Relaxed structures: Ba2CuGa7

One point defect at a time was put into Ba2CuGa7: Ga vacancy (site 3 of 5); Ba vacancy (next to 4 Cu and 12 Ga); Ba interstitial. The perfect cell has 30 atoms. Its lattice was held, and the atoms relaxed.

Ba2CuGa7 (P4mm), relaxed in r2SCAN:
{"group": "P4mm", "cell": {"a": 4.497, "c": 10.808}, "sites": [["Ba", "1a", 0, 0, 0.9979], ["Ba", "1b", 0.5, 0.5, 0.4969], ["Cu", "1a", 0, 0, 0.3663], ["Ga", "1a", 0, 0, 0.6051], ["Ga", "1b", 0.5, 0.5, 0.1191], ["Ga", "1b", 0.5, 0.5, 0.8746], ["Ga", "2c", 0, 0.5, 0.2544], ["Ga", "2c", 0, 0.5, 0.7441]]}

Ba2CuGa7 (P4mm), relaxed in PBEsol:
{"group": "P4mm", "cell": {"a": 4.451, "c": 10.687}, "sites": [["Ba", "1a", 0, 0, 0.9987], ["Ba", "1b", 0.5, 0.5, 0.4972], ["Cu", "1a", 0, 0, 0.3667], ["Ga", "1a", 0, 0, 0.6023], ["Ga", "1b", 0.5, 0.5, 0.1184], ["Ga", "1b", 0.5, 0.5, 0.8756], ["Ga", "2c", 0, 0.5, 0.2555], ["Ga", "2c", 0, 0.5, 0.7436]]}

A neutral Ga vacancy (site 3 of 5) in Ba2CuGa7 (P4mm), 30-atom cell, relaxed in r2SCAN:
{"group": "Cmm2", "cell": {"a": 6.359, "b": 19.078, "c": 10.808}, "sites": [["Ba", "2a", 0, 0, 0.0031], ["Ba", "2b", 0, 0.5, 0.4882], ["Ba", "4e", 0, 0.1702, 0.4996], ["Ba", "4e", 0, 0.3356, 0.9933], ["Cu", "2a", 0, 0, 0.3634], ["Cu", "4e", 0, 0.3329, 0.3666], ["Ga", "2a", 0, 0, 0.6003], ["Ga", "2b", 0, 0.5, 0.1412], ["Ga", "4c", 0.25, 0.25, 0.2515], ["Ga", "4c", 0.25, 0.25, 0.745], ["Ga", "4e", 0, 0.1621, 0.8704], ["Ga", "4e", 0, 0.1693, 0.1123], ["Ga", "4e", 0, 0.3369, 0.6092], ["Ga", "8f", 0.2383, 0.0885, 0.2557], ["Ga", "8f", 0.2435, 0.4234, 0.7454]]}

A neutral Ga vacancy (site 3 of 5) in Ba2CuGa7 (P4mm), 30-atom cell, relaxed in PBEsol:
{"group": "Cmm2", "cell": {"a": 6.295, "b": 18.885, "c": 10.687}, "sites": [["Ba", "2a", 0, 0, 0.0028], ["Ba", "2b", 0, 0.5, 0.489], ["Ba", "4e", 0, 0.1691, 0.4988], ["Ba", "4e", 0, 0.3343, 0.9954], ["Cu", "2a", 0, 0, 0.3645], ["Cu", "4e", 0, 0.333, 0.3671], ["Ga", "2a", 0, 0, 0.6011], ["Ga", "2b", 0, 0.5, 0.1292], ["Ga", "4c", 0.25, 0.25, 0.2534], ["Ga", "4c", 0.25, 0.25, 0.744], ["Ga", "4e", 0, 0.1618, 0.871], ["Ga", "4e", 0, 0.1686, 0.1134], ["Ga", "4e", 0, 0.3359, 0.6052], ["Ga", "8f", 0.2371, 0.4232, 0.7474], ["Ga", "8f", 0.2431, 0.0867, 0.2557]]}

A neutral Ba vacancy (next to 4 Cu and 12 Ga) in Ba2CuGa7 (P4mm), 30-atom cell, relaxed in r2SCAN:
{"group": "Cmm2", "cell": {"a": 6.359, "b": 19.078, "c": 10.808}, "sites": [["Ba", "2a", 0, 0, 0.0009], ["Ba", "4e", 0, 0.1656, 0.4948], ["Ba", "4e", 0, 0.3329, 0.9995], ["Cu", "2a", 0, 0, 0.3639], ["Cu", "4e", 0, 0.3323, 0.3671], ["Ga", "2a", 0, 0, 0.5953], ["Ga", "2b", 0, 0.5, 0.1144], ["Ga", "2b", 0, 0.5, 0.8757], ["Ga", "4c", 0.25, 0.25, 0.2549], ["Ga", "4c", 0.25, 0.25, 0.7429], ["Ga", "4e", 0, 0.1648, 0.8737], ["Ga", "4e", 0, 0.1648, 0.1245], ["Ga", "4e", 0, 0.3377, 0.6004], ["Ga", "8f", 0.2319, 0.4214, 0.2647], ["Ga", "8f", 0.2451, 0.4197, 0.7375]]}

A neutral Ba vacancy (next to 4 Cu and 12 Ga) in Ba2CuGa7 (P4mm), 30-atom cell, relaxed in PBEsol:
{"group": "Cmm2", "cell": {"a": 6.295, "b": 18.885, "c": 10.687}, "sites": [["Ba", "2a", 0, 0, 0.0016], ["Ba", "4e", 0, 0.1658, 0.4954], ["Ba", "4e", 0, 0.333, 0.9999], ["Cu", "2a", 0, 0, 0.3638], ["Cu", "4e", 0, 0.3317, 0.3669], ["Ga", "2a", 0, 0, 0.5931], ["Ga", "2b", 0, 0.5, 0.1151], ["Ga", "2b", 0, 0.5, 0.8767], ["Ga", "4c", 0.25, 0.25, 0.255], ["Ga", "4c", 0.25, 0.25, 0.7424], ["Ga", "4e", 0, 0.1648, 0.1227], ["Ga", "4e", 0, 0.1651, 0.8754], ["Ga", "4e", 0, 0.3378, 0.5983], ["Ga", "8f", 0.235, 0.4204, 0.2649], ["Ga", "8f", 0.247, 0.4194, 0.7381]]}

A neutral Ba interstitial in Ba2CuGa7 (P4mm), 30-atom cell, relaxed in r2SCAN:
31
Lattice="4.4967 4.4967 0 -8.9934 4.4967 0 0 0 10.808" pbc="T T T"
Ga -2.248 2.248 0.96
Ga 2.287 2.892 1.39
Ga -2.287 6.101 1.39
Ba -6.745 4.497 1.532
Ga -4.436 2.235 2.632
Ga -0.061 2.261 2.632
Ga -2.24 4.045 2.735
Ga 2.24 4.948 2.735
Ga -4.497 6.745 2.711
Cu -0.047 0.097 3.884
Cu -4.449 4.4 3.884
Cu 0 4.497 3.852
Ga -6.745 4.497 4.458
Ba 2.293 2.688 5.297
Ba -2.293 6.305 5.297
Ba -2.248 2.248 5.499
Ga -4.616 4.422 6.476
Ga 0 4.497 6.49
Ga -8.874 4.571 6.476
Ga 0.116 2.286 7.934
Ga -4.497 6.745 7.889
Ga -0.116 6.707 7.934
Ga -6.745 4.497 7.973
Ga -2.169 4.543 7.965
Ga 2.169 4.45 7.965
Ga -2.248 2.248 9.195
Ga -6.739 6.728 9.442
Ga -2.255 6.762 9.442
Ba -4.308 4.46 10.348
Ba 4.308 4.534 10.348
Ba 0 4.497 10.641

A neutral Ba interstitial in Ba2CuGa7 (P4mm), 30-atom cell, relaxed in PBEsol:
31
Lattice="4.4512 4.4512 0 -8.9024 4.4512 0 0 0 10.6871" pbc="T T T"
Ga -2.226 2.226 0.945
Ga 2.27 2.876 1.375
Ga -2.27 6.026 1.375
Ba -6.677 4.451 1.452
Ga -4.423 2.221 2.619
Ga -0.028 2.23 2.619
Ga -2.188 3.994 2.748
Ga 2.188 4.909 2.748
Ga -4.451 6.677 2.695
Cu -0.075 0.075 3.83
Cu -4.376 4.376 3.83
Cu 0 4.451 3.84
Ga -6.677 4.451 4.316
Ba 2.266 2.624 5.262
Ba -2.266 6.278 5.262
Ba -2.226 2.226 5.458
Ga -4.559 4.383 6.369
Ga -8.795 4.52 6.369
Ga 0 4.451 6.393
Ga 0.114 2.259 7.845
Ga -0.114 6.643 7.845
Ga -4.451 6.677 7.804
Ga 2.156 4.393 7.871
Ga -6.677 4.451 7.874
Ga -2.156 4.51 7.871
Ga -2.226 2.226 9.086
Ga -6.671 6.644 9.368
Ga -2.232 6.709 9.368
Ba -4.255 4.412 10.231
Ba 4.255 4.49 10.231
Ba 0 4.451 10.523
